Relaxed point defects in BiSc3O6 (Ia-3)

Each is one defect in a periodic cell, named by the atoms that it adds and removes. Nearby atoms may have rearranged, and its site needn't be the most stable one. Unless it was free, the lattice is the bulk crystal's, which may come from another functional.

O in place of one Sc atom (Bi8O49Sc23, charge -2, atomic moments summing to 0.9 μB), loosely relaxed in r2SCAN:
80
Lattice="0 0 -10.1625 0 10.1625 0 10.1625 0 0" pbc="T T T"
Sc 5.157 2.555 -9.864
Sc 0.049 7.684 -9.928
O 8.586 8.827 -9.701
O 3.583 1.239 -9.158
O 8.93 1.669 -9.174
O 6.598 3.882 -9.103
O 1.508 6.222 -9.117
O 1.03 3.577 -8.97
O 6.09 6.57 -9.011
O 4.118 8.717 -8.964
O 1.253 9.053 -8.889
O 6.223 0.972 -8.766
O 3.903 4.043 -8.67
O 8.96 6.124 -8.674
Bi 7.614 7.793 -7.866
Sc 4.788 0.022 -7.625
Bi 2.506 2.535 -7.644
Sc 0.299 5.118 -7.641
Sc 5.429 5.096 -7.606
Bi 2.46 7.72 -7.629
Bi 7.678 2.381 -7.538
O 8.991 4.078 -6.601
O 3.911 6.104 -6.586
O 6.267 9.268 -6.567
O 1.297 1.189 -6.482
O 4.092 1.56 -6.336
O 6.078 3.663 -6.254
O 0.958 6.564 -6.277
O 9.343 9.025 -6.276
O 1.564 3.967 -6.192
O 6.573 6.289 -6.213
O 3.662 9.027 -6.069
O 8.476 7.897 -5.768
O 8.599 1.424 -5.653
Sc 0.039 2.552 -5.376
Sc 5.159 7.648 -5.428
Sc 2.528 0.33 -5.104
Sc 7.654 4.854 -5.133
Sc 2.611 5.404 -5.12
Sc 7.693 9.85 -5.088
Sc 5.093 2.57 -4.809
Sc 0.023 7.6 -4.749
O 6.434 1.142 -4.088
O 3.611 3.899 -4.088
O 1.487 9.009 -4.131
O 1.047 1.52 -3.853
O 9.282 3.687 -3.919
O 8.675 6.217 -3.924
O 4.179 6.521 -3.949
O 6.106 8.656 -3.88
O 3.861 1.012 -3.659
O 6.302 4.112 -3.651
O 1.229 6.096 -3.651
O 9.023 9.196 -3.563
Bi 7.696 2.511 -2.692
Sc 0.33 0.021 -2.57
Sc 5.376 0.018 -2.578
Sc 4.854 5.108 -2.556
Bi 2.603 7.677 -2.612
Bi 2.585 2.54 -2.503
Sc 9.901 5.091 -2.54
Bi 7.7 7.688 -2.45
O 9.012 1.022 -1.556
O 6.306 6.085 -1.46
O 3.841 9.235 -1.482
O 1.245 4.116 -1.444
O 6.108 1.555 -1.257
O 1.019 8.664 -1.322
O 4.157 3.682 -1.165
O 9.236 6.47 -1.167
O 8.684 3.885 -1.076
O 6.398 9.062 -1.063
O 1.45 1.196 -0.989
O 3.622 6.314 -1
Sc 10.119 2.53 -0.315
Sc 5.071 7.676 -0.311
Sc 7.657 0.364 -0.071
Sc 2.586 4.809 -0.002
Sc 7.665 5.344 -0.013
Sc 2.508 9.891 -0.012

O in place of one Bi atom (Bi7O49Sc24, charge +1), loosely relaxed in r2SCAN:
80
Lattice="0 0 -10.1625 0 10.1625 0 10.1625 0 0" pbc="T T T"
Sc 2.596 9.866 -10.151
Sc 2.559 4.663 -10.087
Sc 0 7.571 -9.878
Sc 5.001 2.447 -9.805
O 3.67 1.058 -9.2
O 0.9 3.753 -9.173
O 6.605 3.85 -9.217
O 8.779 8.938 -9.218
O 1.646 6.322 -9.058
O 9.196 1.43 -8.984
O 6.134 6.501 -9.024
O 3.992 4.101 -8.866
O 3.965 8.507 -8.943
O 6.283 0.92 -8.702
O 9.08 6.08 -8.719
O 1.267 9.025 -8.572
Bi 7.605 2.513 -7.66
Sc 5.352 5.01 -7.749
Sc 9.902 0.02 -7.569
Sc 4.711 0.081 -7.642
Sc 0.428 4.939 -7.628
Bi 2.561 7.608 -7.642
Bi 7.646 7.601 -7.648
O 2.297 4.149 -6.748
O 3.943 6.292 -6.733
O 8.962 4.038 -6.609
O 1.09 0.993 -6.457
O 6.205 9.122 -6.542
O 6.041 3.623 -6.311
O 1.178 6.705 -6.323
O 9.157 8.681 -6.278
O 3.443 8.92 -6.231
O 8.622 1.131 -6.069
O 4.161 1.303 -6.148
O 6.552 6.282 -6.072
O 1.212 4.022 -5.747
Sc 10.088 2.424 -5.404
Sc 5.132 7.637 -5.436
Sc 2.517 0.394 -5.214
Sc 7.613 4.762 -5.137
Sc 2.624 5.414 -5.138
Sc 7.543 9.846 -5.082
Sc 5.07 2.519 -4.851
Sc 0.013 7.687 -4.801
O 8.745 6.239 -4.151
O 6.486 1.169 -4.068
O 1.457 9.05 -4.081
O 3.492 3.808 -3.979
O 4.12 6.453 -3.974
O 9.115 3.571 -3.939
O 6.014 8.693 -3.875
O 1.099 1.577 -3.831
O 6.229 4.08 -3.661
O 1.21 6.138 -3.665
O 8.966 9.154 -3.628
O 3.813 1.099 -3.46
Sc 9.888 5.065 -2.673
Bi 2.534 2.518 -2.571
Sc 4.774 5.052 -2.553
Bi 2.566 7.633 -2.579
Bi 7.618 7.571 -2.572
Sc 0.306 10.123 -2.552
Bi 7.588 2.543 -2.529
Sc 5.378 10.146 -2.463
O 1.259 3.93 -1.686
O 9.002 0.975 -1.488
O 6.276 6.003 -1.473
O 3.93 9.128 -1.394
O 3.954 3.417 -1.276
O 6.085 1.415 -1.154
O 9.235 6.524 -1.248
O 1.031 8.716 -1.176
O 1.601 1.223 -1.143
O 8.776 3.891 -1.051
O 3.61 6.175 -1.07
O 6.563 8.906 -0.991
Sc 0.005 2.529 -0.295
Sc 5.098 7.501 -0.32
Sc 7.645 0.253 -0.008
Sc 7.698 5.33 -0.004

O in place of one Bi atom (Bi7O49Sc24, charge -1), loosely relaxed in r2SCAN:
80
Lattice="0 0 -10.1625 0 10.1625 0 10.1625 0 0" pbc="T T T"
Sc 2.513 4.709 -10.111
Sc 2.629 9.926 -10.098
Sc 0.01 7.622 -9.947
Sc 4.966 2.49 -9.79
O 6.565 3.856 -9.258
O 1.476 6.285 -9.232
O 8.71 8.938 -9.248
O 3.648 1.141 -9.134
O 0.949 3.68 -9.129
O 9.189 1.421 -9.038
O 6.085 6.514 -8.999
O 4.101 8.653 -8.962
O 3.941 4.155 -8.849
O 1.19 9.167 -8.762
O 6.306 0.959 -8.663
O 8.996 6.064 -8.737
Bi 7.652 2.543 -7.696
Sc 0.35 5.015 -7.728
Sc 5.32 5.032 -7.706
Sc 9.919 -0.001 -7.635
Sc 4.738 0.078 -7.615
Bi 2.539 7.617 -7.641
Bi 7.625 7.621 -7.644
O 9.057 4.05 -6.581
O 3.931 6.093 -6.585
O 1.099 0.914 -6.47
O 6.253 9.148 -6.538
O 6.1 3.606 -6.325
O 1.64 3.792 -6.291
O 1.039 6.494 -6.254
O 9.181 8.68 -6.303
O 4.171 1.379 -6.163
O 8.613 1.166 -6.103
O 6.596 6.285 -6.063
O 3.585 8.941 -6.068
Sc 0.02 2.47 -5.474
Sc 5.103 7.619 -5.419
Sc 2.562 0.372 -5.225
Sc 7.637 4.74 -5.134
Sc 2.575 5.432 -5.08
Sc 7.569 9.888 -5.095
O 1.092 4.096 -4.924
Sc 5.099 2.538 -4.849
Sc 0.028 7.63 -4.826
O 8.778 6.193 -4.154
O 1.418 9.054 -4.135
O 6.526 1.212 -4.033
O 3.569 3.818 -3.97
O 1.112 1.538 -3.851
O 8.995 3.49 -3.895
O 4.112 6.458 -3.936
O 5.986 8.72 -3.89
O 6.222 4.143 -3.68
O 8.927 9.145 -3.632
O 3.83 1.109 -3.474
O 1.222 6.252 -3.522
Sc 9.882 5.068 -2.69
Bi 2.523 2.532 -2.615
Bi 7.577 7.551 -2.615
Bi 2.601 7.734 -2.603
Sc 0.277 10.132 -2.607
Sc 5.384 0.003 -2.469
Bi 7.54 2.618 -2.472
Sc 4.762 5.081 -2.535
O 1.253 3.939 -1.698
O 8.972 1.013 -1.535
O 6.26 6.004 -1.458
O 3.953 9.204 -1.378
O 3.936 3.444 -1.283
O 9.177 6.543 -1.283
O 1.002 8.719 -1.272
O 1.608 1.242 -1.162
O 6.023 1.383 -1.102
O 3.594 6.245 -1.068
O 8.817 3.925 -1.015
O 6.595 8.902 -1.037
Sc 0.03 2.527 -0.308
Sc 5.072 7.584 -0.289
Sc 7.628 0.27 -0.021
Sc 7.653 5.35 -0.012

O in place of one Bi atom (Bi7O49Sc24, charge -3), loosely relaxed in r2SCAN:
80
Lattice="0 0 -10.1625 0 10.1625 0 10.1625 0 0" pbc="T T T"
Sc 2.521 4.724 -10.122
Sc 2.57 9.965 -10.141
Sc 0.009 7.615 -9.935
Sc 4.935 2.546 -9.83
O 8.7 8.931 -9.251
O 3.649 1.146 -9.181
O 6.53 3.877 -9.235
O 1.47 6.279 -9.201
O 9.177 1.416 -9.047
O 0.969 3.643 -9.041
O 6.066 6.521 -8.978
O 4.089 8.648 -8.951
O 3.914 4.148 -8.783
O 1.176 9.153 -8.78
O 6.313 0.973 -8.661
O 8.985 6.038 -8.713
Sc 9.912 0.001 -7.657
Bi 7.661 2.553 -7.709
Sc 0.365 4.998 -7.695
Sc 5.314 5.019 -7.697
Sc 4.726 0.1 -7.648
Bi 2.53 7.635 -7.633
Bi 7.625 7.619 -7.638
O 3.947 6.13 -6.589
O 6.265 9.166 -6.552
O 1.123 0.904 -6.544
O 9.079 4.042 -6.549
O 6.132 3.614 -6.314
O 1.681 3.752 -6.274
O 9.207 8.657 -6.317
O 4.146 1.412 -6.241
O 1.043 6.45 -6.243
O 8.62 1.148 -6.148
O 3.607 8.962 -6.089
O 6.62 6.302 -6.034
Sc 0.042 2.413 -5.472
Sc 5.109 7.64 -5.426
Sc 2.544 0.346 -5.217
Sc 7.673 4.746 -5.109
Sc 2.634 5.41 -5.07
Sc 7.583 9.883 -5.096
Sc 5.073 2.508 -4.889
O 1.19 3.998 -4.872
Sc 0.044 7.597 -4.823
O 1.451 8.972 -4.178
O 6.563 1.219 -4.076
O 3.765 3.921 -4.126
O 8.795 6.199 -4.135
O 0.92 1.366 -3.93
O 9.047 3.501 -3.856
O 4.124 6.533 -3.935
O 6.01 8.741 -3.906
O 3.86 1.01 -3.602
O 6.328 4.206 -3.631
O 8.926 9.117 -3.645
O 1.243 6.205 -3.513
Bi 2.453 2.603 -2.707
Sc 4.782 5.06 -2.559
Sc 9.89 5.067 -2.608
Bi 7.561 7.55 -2.616
Bi 2.591 7.72 -2.596
Sc 0.249 10.145 -2.583
Sc 5.337 0.041 -2.527
Bi 7.55 2.61 -2.479
O 8.918 0.967 -1.537
O 1.174 4.098 -1.506
O 6.246 6.034 -1.436
O 3.94 9.228 -1.378
O 4.035 3.558 -1.262
O 0.974 8.664 -1.271
O 9.134 6.546 -1.248
O 1.479 1.201 -1.09
O 6 1.383 -1.12
O 8.74 3.908 -0.971
O 3.591 6.278 -1.033
O 6.588 8.894 -1.033
Sc 0.067 2.565 -0.281
Sc 5.056 7.599 -0.287
Sc 7.605 0.268 -0.037
Sc 7.626 5.361 -0.004

O in place of one Bi atom (Bi7O49Sc24, charge -5), loosely relaxed in r2SCAN:
80
Lattice="0 0 -10.1625 0 10.1625 0 10.1625 0 0" pbc="T T T"
Sc 2.564 9.931 -10.154
Sc 2.547 4.717 -10.111
Sc 0.018 7.604 -9.951
Sc 4.974 2.544 -9.844
O 6.599 3.856 -9.276
O 8.707 8.933 -9.266
O 3.675 1.123 -9.224
O 1.511 6.277 -9.196
O 9.179 1.418 -9.069
O 0.966 3.628 -9.099
O 6.079 6.527 -8.984
O 4.081 8.612 -8.954
O 3.966 4.12 -8.79
O 9.005 6.054 -8.754
O 1.181 9.16 -8.775
O 6.334 0.954 -8.687
Sc 4.746 0.075 -7.676
Bi 7.701 2.528 -7.688
Sc 0.415 4.956 -7.705
Sc 5.322 5.034 -7.688
Bi 7.661 7.612 -7.661
Sc 9.951 0.06 -7.619
Bi 2.525 7.61 -7.59
O 1.183 0.967 -6.558
O 9.064 4.073 -6.579
O 3.925 6.1 -6.607
O 6.301 9.171 -6.588
O 1.606 3.874 -6.46
O 4.178 1.409 -6.295
O 6.132 3.604 -6.332
O 9.213 8.689 -6.32
O 8.677 1.151 -6.167
O 0.979 6.465 -6.249
O 6.606 6.291 -6.073
O 3.644 8.958 -6.096
Sc 0.246 2.664 -5.435
Sc 5.095 7.595 -5.428
Sc 2.558 0.345 -5.227
Sc 7.642 4.721 -5.14
Sc 2.358 5.129 -5.124
Sc 7.629 9.889 -5.128
Sc 5.078 2.474 -4.906
Sc 0.043 7.611 -4.815
O 3.77 3.855 -4.156
O 8.816 6.14 -4.18
O 1.468 8.978 -4.227
O 6.603 1.223 -4.084
O 8.9 3.415 -3.978
O 1.154 3.892 -4.028
O 6.038 8.749 -3.955
O 0.995 1.321 -3.928
O 4.196 6.532 -3.917
O 3.917 0.956 -3.675
O 6.306 4.218 -3.658
O 8.943 9.08 -3.641
O 1.214 6.328 -3.538
Sc 10.038 4.899 -2.804
Bi 2.467 2.601 -2.694
Bi 2.645 7.725 -2.67
Sc 5.365 0.003 -2.571
Sc 4.783 5.061 -2.589
Bi 7.585 7.473 -2.645
Sc 0.269 10.142 -2.593
Bi 7.505 2.626 -2.485
O 8.894 0.97 -1.589
O 1.254 4.084 -1.442
O 6.251 6.007 -1.433
O 3.971 9.225 -1.385
O 1.023 8.647 -1.287
O 4.124 3.594 -1.25
O 9.106 6.609 -1.243
O 1.42 1.148 -1.06
O 6.003 1.334 -1.139
O 8.804 3.93 -1.074
O 3.586 6.295 -1.057
O 6.62 8.851 -1.067
Sc 0.077 2.568 -0.308
Sc 5.065 7.583 -0.303
Sc 7.615 0.25 -0.066
Sc 7.688 5.355 -0.047

O in place of one Bi atom (Bi7O49Sc24, charge -2, atomic moments summing to 0.9 μB), relaxed in r2SCAN:
80
Lattice="0 0 -10.1625 0 10.1625 0 10.1625 0 0" pbc="T T T"
Sc 2.507 4.72 -10.112
Sc 2.568 9.969 -10.141
Sc 0.01 7.603 -9.936
Sc 4.927 2.584 -9.821
O 8.689 8.919 -9.254
O 3.665 1.152 -9.204
O 6.526 3.89 -9.21
O 1.463 6.277 -9.194
O 9.168 1.409 -9.058
O 0.946 3.642 -9.036
O 6.061 6.531 -8.982
O 4.07 8.656 -8.964
O 3.912 4.152 -8.775
O 1.169 9.149 -8.786
O 6.314 0.982 -8.701
O 8.974 6.016 -8.721
Sc 4.73 0.101 -7.66
Bi 7.656 2.554 -7.703
Sc 0.352 5.004 -7.692
Sc 5.311 5.03 -7.68
Sc 9.915 10.156 -7.661
Bi 2.526 7.636 -7.633
Bi 7.627 7.602 -7.634
O 1.132 0.897 -6.553
O 3.94 6.134 -6.579
O 6.274 9.164 -6.565
O 9.065 4.044 -6.529
O 6.143 3.617 -6.286
O 9.199 8.663 -6.311
O 8.626 1.147 -6.153
O 4.166 1.411 -6.244
O 1.671 3.757 -6.241
O 1.035 6.45 -6.238
O 3.616 8.967 -6.098
O 6.606 6.291 -6.022
Sc 0.06 2.395 -5.492
Sc 5.102 7.642 -5.423
Sc 2.559 0.349 -5.224
Sc 7.658 4.738 -5.114
Sc 2.626 5.415 -5.062
Sc 7.609 9.865 -5.118
Sc 5.068 2.503 -4.871
O 1.199 3.975 -4.833
Sc 0.045 7.599 -4.819
O 1.462 8.97 -4.176
O 3.783 3.934 -4.114
O 8.774 6.192 -4.124
O 6.604 1.22 -4.043
O 0.932 1.36 -3.941
O 9.032 3.472 -3.855
O 4.132 6.536 -3.921
O 6.024 8.752 -3.907
O 8.94 9.119 -3.65
O 3.882 1.029 -3.605
O 6.346 4.095 -3.554
O 1.236 6.213 -3.511
Bi 2.447 2.61 -2.714
Sc 9.891 5.08 -2.62
Bi 7.573 7.573 -2.602
Bi 2.593 7.719 -2.588
Sc 0.271 10.134 -2.605
Sc 5.35 0.036 -2.532
Bi 7.591 2.557 -2.517
Sc 4.77 5.061 -2.53
O 8.917 1.004 -1.567
O 1.14 4.088 -1.5
O 6.245 6.055 -1.447
O 3.938 9.252 -1.394
O 0.959 8.66 -1.274
O 6.092 1.495 -1.186
O 4.01 3.564 -1.248
O 9.133 6.51 -1.244
O 1.466 1.203 -1.098
O 8.657 3.857 -1.03
O 3.593 6.273 -1.026
O 6.57 8.943 -1.039
Sc 0.069 2.561 -0.288
Sc 5.05 7.61 -0.287
Sc 7.629 0.273 -0.016
Sc 7.601 5.36 -0.005

Sc in place of one O atom (Bi8O47Sc25, charge +1), loosely relaxed in r2SCAN:
80
Lattice="0 0 -10.1625 0 10.1625 0 10.1625 0 0" pbc="T T T"
Sc 5.171 2.693 -9.983
Sc 2.515 4.712 -9.982
Sc 10.123 7.635 -9.817
O 8.68 9.027 -9.2
O 6.697 3.95 -9.072
O 1.548 6.358 -9.053
O 3.91 8.588 -9.073
O 6.291 1.196 -8.966
O 0.898 3.737 -9.045
O 6.081 6.59 -9.003
O 9.087 1.563 -8.93
O 4.012 4.023 -8.757
O 8.955 6.154 -8.714
O 1.132 9.156 -8.728
Sc 5.054 10.03 -8.286
Sc 9.946 0.089 -7.673
Sc 5.334 5.125 -7.695
Bi 7.611 7.656 -7.665
Sc 0.277 5.028 -7.631
Bi 7.514 2.503 -7.486
Bi 2.431 7.738 -7.521
Bi 3.159 2.016 -7.276
O 6.354 9.572 -6.772
O 8.854 4.098 -6.624
O 1.391 0.755 -6.495
O 3.823 6.076 -6.528
O 5.974 3.802 -6.259
O 0.897 6.577 -6.3
O 9.227 8.732 -6.318
O 8.977 1.224 -6.115
O 1.338 3.961 -6.115
O 6.539 6.325 -6.106
O 3.702 8.89 -5.642
Sc 0.085 2.642 -5.377
Sc 5.164 0.012 -5.153
Sc 4.957 7.291 -5.224
Sc 7.943 9.933 -5.207
Sc 7.619 4.865 -5.111
Sc 2.381 5.309 -5.144
Sc 2.273 0.146 -4.835
Sc 5.046 2.905 -4.764
Sc 10.117 7.562 -4.781
O 6.551 1.404 -4.695
O 6.19 8.731 -4.175
O 9.223 3.783 -4.015
O 3.506 3.979 -3.964
O 8.522 6.406 -4.016
O 1.385 8.813 -3.891
O 0.942 1.443 -3.835
O 1.018 5.99 -3.767
O 4.002 0.913 -3.708
O 3.979 6.555 -3.701
O 6.288 4.119 -3.585
O 8.974 9.25 -3.622
Bi 7.753 2.442 -2.767
Sc 9.801 5.089 -2.552
Bi 7.587 7.78 -2.52
Sc 0.256 0.011 -2.441
Bi 2.525 2.566 -2.411
Sc 4.775 5.101 -2.449
Bi 2.3 7.342 -2.34
Sc 4.979 0.215 -1.849
O 3.662 8.873 -1.572
O 8.967 1.01 -1.457
O 1.194 4.096 -1.515
O 6.286 6.147 -1.491
O 6.282 1.74 -1.355
O 4.068 3.652 -1.221
O 8.593 3.866 -1.18
O 9.158 6.585 -1.209
O 0.89 8.748 -1.125
O 1.335 1.224 -0.92
O 3.636 6.144 -0.886
O 6.304 9.142 -0.812
O 4.027 0.972 -0.262
Sc 5.001 7.524 -0.327
Sc 10.117 2.623 -0.241
Sc 2.419 9.848 -0.065
Sc 7.703 0.387 -0.033
Sc 7.643 5.391 -0.036

Sc in place of one O atom (Bi8O47Sc25, charge +3), loosely relaxed in r2SCAN:
80
Lattice="0 0 -10.1625 0 10.1625 0 10.1625 0 0" pbc="T T T"
Sc 2.494 4.744 -10.091
Sc 7.628 5.351 -10.147
Sc 5.108 2.611 -9.93
Sc 10.128 7.611 -9.862
O 3.675 1.143 -9.248
O 8.706 8.986 -9.184
O 6.599 3.877 -9.094
O 1.498 6.329 -9.12
O 3.998 8.585 -9.064
O 6.293 1.042 -9.013
O 9.086 1.523 -8.954
O 0.93 3.711 -9.046
O 6.096 6.567 -8.952
O 3.917 4.086 -8.708
O 8.959 6.126 -8.694
O 1.159 9.141 -8.721
Sc 4.926 10.089 -8.135
Sc 9.925 0.058 -7.69
Sc 0.275 5.031 -7.657
Sc 5.335 5.108 -7.676
Bi 7.647 7.648 -7.617
Bi 2.45 7.658 -7.593
Bi 2.792 2.388 -7.487
Bi 7.515 2.454 -7.534
O 6.472 9.605 -6.703
O 1.315 0.879 -6.586
O 8.917 4.032 -6.618
O 3.856 6.068 -6.5
O 0.95 6.497 -6.27
O 9.26 8.724 -6.291
O 6.047 3.829 -6.248
O 8.948 1.217 -6.127
O 1.493 3.867 -6.114
O 6.578 6.394 -6.004
O 3.775 9.05 -5.985
Sc 0.048 2.629 -5.383
Sc 5.193 0.129 -5.256
Sc 4.969 7.368 -5.285
Sc 7.994 9.958 -5.171
Sc 7.655 4.833 -5.124
Sc 2.438 5.34 -5.087
Sc 2.259 0.207 -4.987
Sc 10.16 7.542 -4.79
Sc 5.11 2.95 -4.738
O 6.608 1.425 -4.574
O 8.681 6.28 -4.076
O 9.179 3.667 -3.953
O 3.523 3.956 -3.964
O 1.408 8.876 -4.024
O 5.902 8.906 -3.979
O 3.948 1.013 -3.943
O 0.951 1.435 -3.872
O 4.039 6.542 -3.781
O 6.273 4.186 -3.586
O 1.13 6.045 -3.639
O 8.948 9.151 -3.567
Bi 7.647 2.526 -2.626
Sc 9.838 5.057 -2.557
Bi 7.575 7.574 -2.592
Sc 0.245 0 -2.471
Bi 2.547 2.507 -2.461
Sc 4.733 5.1 -2.423
Bi 2.425 7.532 -2.436
Sc 5.273 10.106 -2.303
O 8.938 1.011 -1.486
O 1.196 4.031 -1.546
O 3.722 9.227 -1.516
O 5.929 1.611 -1.417
O 6.256 6.049 -1.403
O 4.004 3.645 -1.151
O 9.089 6.593 -1.235
O 0.912 8.716 -1.161
O 8.631 3.887 -1.088
O 6.456 8.993 -0.988
O 1.373 1.202 -0.936
O 3.61 6.239 -0.939
Sc 10.129 2.595 -0.257
Sc 5.081 7.505 -0.28
Sc 7.731 0.267 -0.036
Sc 2.421 9.878 -0.015

Sc in place of one O atom (Bi8O47Sc25, charge +5), loosely relaxed in r2SCAN:
80
Lattice="0 0 -10.1625 0 10.1625 0 10.1625 0 0" pbc="T T T"
Sc 7.656 0.297 -10.14
Sc 7.676 5.32 -10.141
Sc 5.106 2.586 -9.89
Sc 0.012 7.63 -9.88
O 3.631 1.193 -9.167
O 3.932 8.569 -9.239
O 6.576 3.892 -9.126
O 1.526 6.306 -9.104
O 8.632 8.932 -9.144
O 9.022 1.545 -8.951
O 1.177 3.514 -8.882
O 6.169 6.56 -8.89
O 6.288 1.015 -8.774
O 3.875 4.159 -8.781
O 9.051 6.061 -8.732
O 1.107 9.15 -8.723
Sc 4.812 9.977 -8.152
Sc 9.869 0.082 -7.704
Sc 5.325 5.018 -7.66
Bi 7.504 2.521 -7.557
Sc 0.36 5.066 -7.607
Bi 7.771 7.528 -7.584
Bi 2.448 7.685 -7.62
Bi 2.707 2.642 -7.548
O 1.119 1.208 -6.708
O 8.993 4.089 -6.557
O 5.374 3.249 -6.547
O 3.899 6.148 -6.528
O 6.345 9.201 -6.49
O 3.6 9.723 -6.508
O 9.326 8.797 -6.267
O 0.978 6.532 -6.246
O 8.784 1.265 -6.068
O 1.528 3.943 -6.098
O 6.581 5.96 -6.099
Sc 0.032 2.665 -5.417
Sc 5.197 7.134 -5.301
Sc 2.103 0.351 -5.174
Sc 7.98 9.93 -5.153
Sc 5.089 10.096 -5.164
Sc 7.876 4.832 -4.974
Sc 2.503 5.397 -5.008
Sc 0.059 7.612 -4.758
Sc 5.072 2.872 -4.666
O 3.759 1.23 -4.358
O 6.449 1.139 -4.264
O 1.489 8.946 -4.142
O 8.726 6.349 -4.036
O 0.875 1.457 -3.878
O 9.314 3.738 -3.871
O 3.501 3.924 -3.902
O 4.097 6.381 -3.888
O 5.452 8.711 -3.828
O 6.334 4.148 -3.687
O 8.973 9.141 -3.559
O 1.256 6.217 -3.517
Bi 7.746 2.503 -2.575
Bi 2.677 7.775 -2.576
Sc 0.26 0.001 -2.466
Bi 2.563 2.416 -2.472
Sc 4.762 5.052 -2.452
Sc 9.979 5.109 -2.485
Bi 7.608 7.576 -2.517
Sc 5.393 0.001 -2.247
O 3.58 9.858 -1.701
O 1.239 3.995 -1.479
O 8.929 0.956 -1.448
O 6.311 6 -1.41
O 6.163 1.587 -1.22
O 4.066 3.583 -1.178
O 9.085 6.622 -1.224
O 1.037 8.637 -1.227
O 8.71 3.88 -1.052
O 3.634 6.261 -1.046
O 1.29 1.207 -0.91
O 6.377 8.964 -0.919
Sc 10.158 2.573 -0.208
Sc 5.167 7.377 -0.224
Sc 2.556 4.802 -0.032
Sc 2.408 9.945 -0.035

Sc in place of one O atom (Bi8O47Sc25, charge +2, atomic moments summing to 0.7 μB), loosely relaxed in r2SCAN:
80
Lattice="0 0 -10.1625 0 10.1625 0 10.1625 0 0" pbc="T T T"
Sc 7.636 5.35 -10.149
Sc 5.144 2.615 -9.966
Sc 2.518 4.724 -10.048
Sc 10.136 7.621 -9.845
O 3.785 1.121 -9.49
O 8.701 8.977 -9.172
O 0.925 3.738 -9.066
O 6.644 3.898 -9.082
O 1.53 6.345 -9.099
O 3.946 8.561 -9.082
O 6.356 1.083 -9.044
O 9.11 1.528 -8.932
O 6.101 6.594 -8.942
O 3.963 4.06 -8.71
O 8.983 6.117 -8.724
O 1.16 9.183 -8.709
Sc 4.964 10.098 -8.289
Sc 5.333 5.122 -7.654
Sc 9.943 0.09 -7.649
Sc 0.279 5.007 -7.648
Bi 7.662 7.629 -7.613
Bi 2.443 7.683 -7.568
Bi 7.515 2.465 -7.52
Bi 2.943 2.351 -7.363
O 6.423 9.537 -6.76
O 8.902 4.032 -6.63
O 1.298 0.928 -6.479
O 3.843 6.087 -6.498
O 0.926 6.502 -6.274
O 9.266 8.741 -6.273
O 6.06 3.842 -6.242
O 8.921 1.201 -6.095
O 1.431 3.879 -6.109
O 6.552 6.383 -6
O 3.7 8.995 -5.849
Sc 5.145 0.156 -5.369
Sc 0.065 2.589 -5.375
Sc 4.958 7.39 -5.258
Sc 7.936 9.929 -5.165
Sc 7.64 4.829 -5.124
Sc 2.422 5.314 -5.109
Sc 2.243 0.186 -4.912
Sc 5.058 2.96 -4.76
Sc 10.148 7.538 -4.784
O 6.569 1.426 -4.633
O 8.668 6.284 -4.075
O 9.188 3.683 -3.973
O 1.373 8.862 -3.961
O 5.951 8.96 -4.039
O 3.965 1.01 -3.94
O 3.509 3.984 -3.915
O 0.944 1.442 -3.81
O 1.118 6.024 -3.668
O 4.046 6.57 -3.741
O 6.268 4.193 -3.581
O 8.925 9.155 -3.562
Bi 7.652 2.511 -2.672
Sc 9.836 5.049 -2.575
Bi 7.564 7.573 -2.586
Bi 2.56 2.504 -2.421
Sc 4.739 5.098 -2.42
Bi 2.398 7.488 -2.41
Sc 5.251 10.114 -2.359
Sc 0.226 10.159 -2.446
O 1.208 4.025 -1.556
O 3.726 9.164 -1.555
O 8.932 1.027 -1.477
O 5.961 1.602 -1.457
O 6.261 6.045 -1.391
O 9.1 6.611 -1.249
O 4.021 3.66 -1.146
O 8.629 3.887 -1.119
O 0.902 8.72 -1.141
O 6.447 9 -0.996
O 1.342 1.196 -0.927
O 3.619 6.221 -0.915
Sc 5.068 7.512 -0.291
Sc 10.127 2.598 -0.242
Sc 7.736 0.255 -0.054
Sc 2.433 9.888 -0.029
